Relaxed structures from a DFT study of interstitial F next to interstitial H in SiO2 (P3221)

They can include metastable forms, forms that only their symmetry keeps from distorting, and reference structures, such as a clean host or a free molecule. Many lattices were held, and may come from another functional. Learned potentials proposed many of the starting structures, and made any amorphous part.

A supercell with the defect (1 F, 1 H, 96 O and 48 Si atoms), relaxed in r2SCAN:
146
Lattice="-12.2981 4.2602 0 -2.4596 -12.7805 0 7.3788 4.2602 10.8321" pbc="T T T"
Si -6.224 -10.528 0.02
Si -3.585 -6.274 0.044
Si -8.558 -6.235 0.016
Si -1.192 -2.093 0
Si -6.094 -1.977 0.025
Si -13.375 -6.789 0.22
O -7.065 -6.021 0.592
O -9.535 -1.839 0.592
O -7.133 2.573 0.619
O -2.149 -5.99 0.722
O -4.644 -1.703 0.668
O -12.083 2.334 0.732
O -2.481 -10.563 0.805
O -12.027 -6.098 0.8
O -4.938 -10.087 0.857
F -13.314 -8.219 0.969
O -2.243 -2.64 1.091
O -4.787 1.591 1.077
O -9.562 1.824 1.1
O -4.621 -6.77 1.18
O -9.508 -6.703 1.235
O -11.995 -2.534 1.183
O -7.085 -2.457 1.211
Si -3.748 -10.643 1.772
Si -6.096 -6.525 1.789
Si -8.566 -2.274 1.815
Si -3.639 -2.276 1.795
Si -10.98 1.971 1.843
Si -6.181 1.974 1.777
Si -10.953 -6.541 1.936
Si -1.137 -6.528 1.862
O -1.619 0.652 2.336
O -6.656 -7.898 2.413
O -4.214 -3.63 2.447
O -6.782 0.626 2.415
O -1.672 -7.91 2.49
O -9.061 -3.663 2.464
O -11.381 0.544 2.499
O -11.345 -7.936 2.646
O -3.444 -1.158 2.943
O -3.547 -9.679 3.047
O -6.056 -5.411 2.963
O -1.007 -5.427 3.034
O -8.589 -1.153 2.984
O -6.008 3.069 2.951
O -10.934 -5.378 3.061
O 1.422 -1.215 3.051
Si -2.517 0.022 3.531
Si -7.563 -8.539 3.584
Si -2.616 -8.516 3.65
Si -5.132 -4.26 3.613
Si -7.656 0.003 3.617
Si -0.065 -4.272 3.653
Si -9.965 -4.247 3.673
Si -9.981 4.238 3.673
O -8.519 -7.419 4.247
O -3.58 -7.365 4.235
O -1.008 -3.087 4.215
O -3.472 1.159 4.168
O 1.362 1.175 4.207
O -10.843 -3.076 4.348
O -6.063 -3.116 4.263
O -8.574 1.143 4.295
O -6.67 -0.609 4.744
O -1.555 -0.562 4.695
O -4.133 3.643 4.732
O -1.691 -9.119 4.832
O -9.007 -4.887 4.804
O -4.175 -4.87 4.767
O 0.823 -4.848 4.876
O -9.163 3.645 4.936
Si -3.588 2.257 5.348
Si -8.532 -6.301 5.416
Si -3.616 -6.245 5.395
Si -6.097 -1.967 5.399
Si -1.086 -1.954 5.365
Si 1.301 2.253 5.416
Si 1.353 -6.228 5.522
Si -8.581 2.248 5.478
O -7.047 -6.114 6.01
O -2.128 -6.032 5.979
O -4.616 -1.685 5.985
O -7.075 2.518 5.994
O -2.147 2.503 6.028
O 0.353 -1.753 6.065
O 2.761 2.475 6.066
O -9.512 -1.707 6.219
O -2.142 -2.424 6.496
O -4.609 1.725 6.487
O -4.569 -6.756 6.597
O -7.039 -2.473 6.608
O 0.302 1.723 6.577
O -7.07 6.01 6.599
O 0.316 -6.742 6.651
O 2.792 -2.543 6.699
Si -3.61 -2.237 7.127
Si -6.061 1.996 7.132
Si -6.05 -6.551 7.199
Si -1.182 -6.51 7.2
Si -1.16 1.995 7.2
Si 3.767 1.999 7.24
Si -8.467 -2.266 7.324
Si 1.302 -2.267 7.269
O -4.134 -3.657 7.683
O -6.635 0.62 7.743
O -1.699 -7.893 7.847
O -8.981 -3.676 7.91
O 0.72 -3.629 7.907
O -1.718 0.631 7.859
O 3.241 0.63 7.909
O -4.078 4.847 7.868
O -6.033 -5.385 8.319
O -1.217 -5.355 8.33
O -5.965 3.079 8.328
O -3.548 -1.178 8.357
O 1.352 -1.133 8.418
O -1.103 3.113 8.363
O 3.84 3.141 8.385
O 3.972 -5.477 8.553
Si -5.049 -4.238 8.884
Si -0.28 -4.242 9.021
Si -7.405 0.014 9.027
Si -2.631 -0.023 9.012
Si -5.052 4.227 8.997
Si -0.175 4.263 9.008
Si 2.345 -8.533 9.058
Si 2.307 -0.005 9.064
O -5.92 -3.024 9.508
O -6.007 5.367 9.614
O -1.116 5.399 9.648
O 1.461 -7.345 9.691
O 3.942 -3.165 9.748
O -1.196 -3.081 9.666
O -3.656 1.057 9.676
O 1.372 1.127 9.73
H -5.332 -0.108 9.881
O -4.088 -4.854 10.026
O -6.215 -0.474 10.059
O 0.58 -4.916 10.2
O 3.262 -0.655 10.194
O -1.706 -0.589 10.205
O -4.148 3.593 10.178
O 0.755 3.641 10.172
O 5.704 3.584 10.225
Si -3.637 2.216 10.831
Si -1.186 6.567 10.764
